Relaxed structures from a DFT study of a regular Hf-O bond near the interface of amorphous HfO2 on amorphous InGa3Zn2O8

They can include metastable forms and reference structures, such as a clean host or a free molecule. Learned potentials proposed many of the starting structures, and made any amorphous part.

A reaction's end (FGa30HHf40In10O160Zn20), relaxed in HSE06:
262
Lattice="11 0 0 0 11 0 0 0 25.96" pbc="T T T"
O 6.321 8.353 0.019
Ga 0.872 4.849 0.184
O 0.64 1.329 0.375
Ga 1.823 9.333 0.552
O 4.528 5.745 0.729
O 4.293 10.981 0.665
O 0.588 7.995 0.79
O 3.47 8.452 0.909
Zn 4.761 1.888 0.99
O 10.268 5.827 0.952
In 9.75 2.425 1.097
O 7.695 9.958 1.331
Zn 7.281 0.85 1.706
O 1.836 5.487 1.677
O 7.2 5.852 1.711
Zn 7.092 7.957 1.808
In 9.772 9.821 1.844
O 1.023 10.339 1.926
Ga 1.403 1.271 2.127
O 6.221 2.606 2.143
Zn 5.72 4.571 2.087
Ga 4.503 9.761 2.093
O 3.152 2.011 2.184
Ga 0.517 6.754 2.265
O 9.06 7.789 2.334
O 0.593 3.004 2.395
In 3.471 6.755 2.45
O 9.351 0.855 2.482
O 8.905 3.705 2.547
Ga 8.913 5.587 2.528
Zn 2.629 3.828 2.698
O 5.223 8.064 2.868
O 5.768 0.038 2.988
O 1.718 7.836 3.148
O 4.237 4.902 3.366
O 10.605 5.769 3.549
O 3.33 10.152 3.457
Zn 7.563 2.851 3.619
Zn 4.045 0.99 3.701
Ga 1.5 9.642 3.723
Ga 0.178 4.047 3.89
O 10.31 9.632 3.982
O 1.178 0.727 4.068
O 8.197 6.048 4.282
In 10.099 0.781 4.511
In 9.075 7.943 4.487
Ga 6.759 10.625 4.455
O 1.911 4.258 4.563
Ga 5.461 7.857 4.712
O 7.115 8.861 4.659
O 8.036 0.934 4.942
O 3.478 6.885 4.88
O 10.261 2.94 5.032
O 6.603 3.566 5.07
Ga 3.471 5.043 5.158
O 3.697 1.905 5.295
Ga 7.234 5.182 5.537
O 1.632 9.306 5.584
O 5.913 6.421 5.718
O 5.889 0.191 5.97
In 1.922 1.17 6.023
Ga 2.779 8.024 6.118
Zn 5.078 2.882 6.155
O 4.595 8.664 6.334
O 9.753 7.885 6.443
O 10.819 0.295 6.56
Zn 0.043 9.296 6.708
Ga 7.458 1.047 6.763
Ga 10.492 3.371 6.799
O 4.091 4.508 6.827
Ga 4.767 10.34 7.112
O 1.089 2.592 7.298
O 10.563 5.125 7.253
O 7.964 5.175 7.253
Zn 5.678 7.198 7.425
O 3.057 10.959 7.413
O 6.346 2.296 7.538
O 9.127 2.305 7.566
Ga 9.14 6.598 7.603
O 2.075 7.444 7.709
O 8.334 10.728 7.794
Ga 9.931 0.634 8.198
Zn 0.946 5.895 8.222
O 7.421 7.623 8.236
In 7.718 3.582 8.634
O 5.813 10.373 8.599
O 0.46 9.799 8.68
Ga 4.223 4.628 8.766
O 4.566 6.618 8.901
Ga 7.478 9.385 8.874
Ga 2.255 10.306 8.944
Zn 1.834 2.58 9.002
Zn 5.502 1.465 9.143
O 3.815 2.821 9.133
O 10.222 6.885 9.18
O 2.366 5.437 9.532
Ga 2.872 7.364 9.454
O 6.043 4.597 9.558
O 3.508 9.147 9.643
O 2.035 0.761 10.008
O 9.931 0.956 10.03
O 7.227 1.98 10.008
Ga 10.77 8.678 10.022
O 8.989 9.271 10.145
In 6.337 6.612 10.21
O 8.87 4.154 10.409
O 6.466 8.816 10.501
O 0.98 3.133 10.633
Ga 9.576 5.858 10.637
O 1.373 7.824 10.604
Ga 4.909 9.853 10.746
O 4.91 0.679 10.794
Ga 8.333 0.899 11.007
Zn 0.53 0.46 11.133
In 3.417 1.972 11.233
O 8.164 6.818 11.18
Ga 1.768 4.714 11.289
Zn 7.108 3.392 11.435
O 3.486 4.039 11.531
O 0.023 5.391 11.646
Ga 7.998 8.752 11.709
In 10.228 3.124 11.924
O 5.089 6.725 11.869
O 0.165 9.619 11.865
O 7.772 10.639 12.211
O 8.31 2.118 12.451
Ga 4.591 5.11 12.453
Ga 1.194 8.072 12.517
O 4.63 9.438 12.492
O 10.951 1.299 12.786
O 6.034 4.045 12.785
O 2.788 0.991 12.935
O 2.175 6.409 12.866
O 1.39 3.756 13.225
Zn 5.742 8.046 13.27
O 10.645 7.439 13.424
O 7.657 8.185 13.407
Zn 10.421 10.415 13.468
O 9.869 4.158 13.717
Zn 3.53 10.313 13.698
H 8.005 4.567 13.839
Hf 0.35 5.555 13.818
Hf 7.414 0.75 14.069
Hf 1.49 1.992 14.075
O 2.163 8.687 14.104
O 4.253 5.222 14.287
O 5.709 1.971 14.491
Zn 8.954 7.413 14.628
O 7.678 4.666 14.739
Hf 3.224 6.947 14.734
O 8.974 10.611 14.729
Hf 5.747 3.998 14.91
O 4.951 7.972 15.05
O 0.595 10.93 15.108
O 8.443 2.034 15.309
O 6.186 10.663 15.349
O 1.709 5.695 15.379
O 2.833 2.396 15.549
O 0.132 2.403 15.62
O 10.153 5.895 15.561
O 3.374 10.667 15.597
Hf 9.402 3.894 15.751
Hf 9.923 0.824 16.084
Hf 4.702 1.171 16.129
Hf 1.683 9.543 16.136
F 6.02 5.636 16.155
O 7.931 7.813 16.288
Hf 6.164 8.931 16.535
O 2.706 7.707 16.634
O 5.175 3.287 16.701
O 10.995 8.167 16.685
O 0.025 4.176 17.14
Hf 0.717 6.278 17.059
Hf 1.815 3.023 17.201
O 8.384 4.474 17.409
O 10.109 10.454 17.555
O 5.981 1.15 17.686
O 9.483 1.959 17.837
O 5.5 7.401 17.826
Hf 9.191 8.57 17.779
Hf 6.926 5.878 17.95
O 7.524 9.753 17.929
O 2.175 10.072 17.945
O 3.441 1.884 17.978
O 2.217 4.862 18.046
O 4.936 9.8 18.028
O 0.976 1.741 18.518
Hf 3.661 8.175 18.496
Hf 5.257 2.812 18.763
O 8.273 7.024 18.819
Hf 9.984 3.756 18.879
O 10.727 5.846 18.889
O 1.635 7.562 19.022
Hf 10.069 0.548 19.247
O 5.913 4.78 19.2
Hf 6.411 10.939 19.277
Hf 2.663 0.512 19.351
O 10.164 8.492 19.588
O 3.781 6.519 19.747
O 6.911 2.142 19.824
Hf 1.762 5.679 19.918
O 4.629 0.956 20.038
O 8.675 4.63 20.088
O 3.228 9.479 20.162
O 8.395 10.848 20.167
O 0.735 10.859 20.209
O 0.644 3.948 20.274
O 4.215 3.448 20.441
O 9.786 2.208 20.468
Hf 9.493 6.541 20.473
Hf 0.957 8.831 20.557
O 6.166 9.754 21.006
O 2.342 1.686 21.133
Hf 4.689 5.321 21.166
Hf 7.655 3.255 21.303
O 0.414 6.828 21.297
O 8.109 7.708 21.381
Hf 0.531 2.351 21.534
O 2.616 5.552 21.758
Hf 8.138 9.652 21.846
O 6.614 4.918 21.876
Hf 4.376 9.053 21.903
Hf 4.223 2.022 21.989
O 5.302 7.18 22.037
O 10.305 9.494 21.98
O 2.299 8.433 22.184
O 9.114 5.602 22.387
O 6.243 2.171 22.515
O 4.212 10.977 22.538
O 4.243 3.979 22.903
Hf 7.223 6.659 22.914
O 8.7 2.81 22.986
O 0.466 3.501 23.132
Hf 1.639 6.762 23.088
O 0.426 0.956 23.23
O 7.241 8.685 23.526
O 8.694 10.755 23.536
Hf 10.695 10.163 23.784
Hf 9.627 4.409 23.913
O 3.163 1.72 24.042
O 0.322 8.198 23.982
O 4.302 8.937 24.035
Hf 7.108 2.195 24.42
O 3.127 6.363 24.404
O 0.317 5.791 24.521
O 5.813 5.952 24.461
Hf 3.924 10.876 24.567
O 6.082 0.303 24.695
Hf 1.265 2.196 24.661
O 8.541 6.472 24.661
Hf 4.146 4.479 24.782
O 1.921 10.278 24.957
O 8.016 3.913 25.094
Hf 7.503 9.946 25.164
O 5.413 2.998 25.408
Hf 4.656 7.45 25.358
Hf 10.196 7.356 25.407
O 10.675 3.495 25.538
O 2.33 3.833 25.467
O 9.614 9.397 25.546
Zn 7.215 5.497 25.807
O 8.218 1.281 25.905
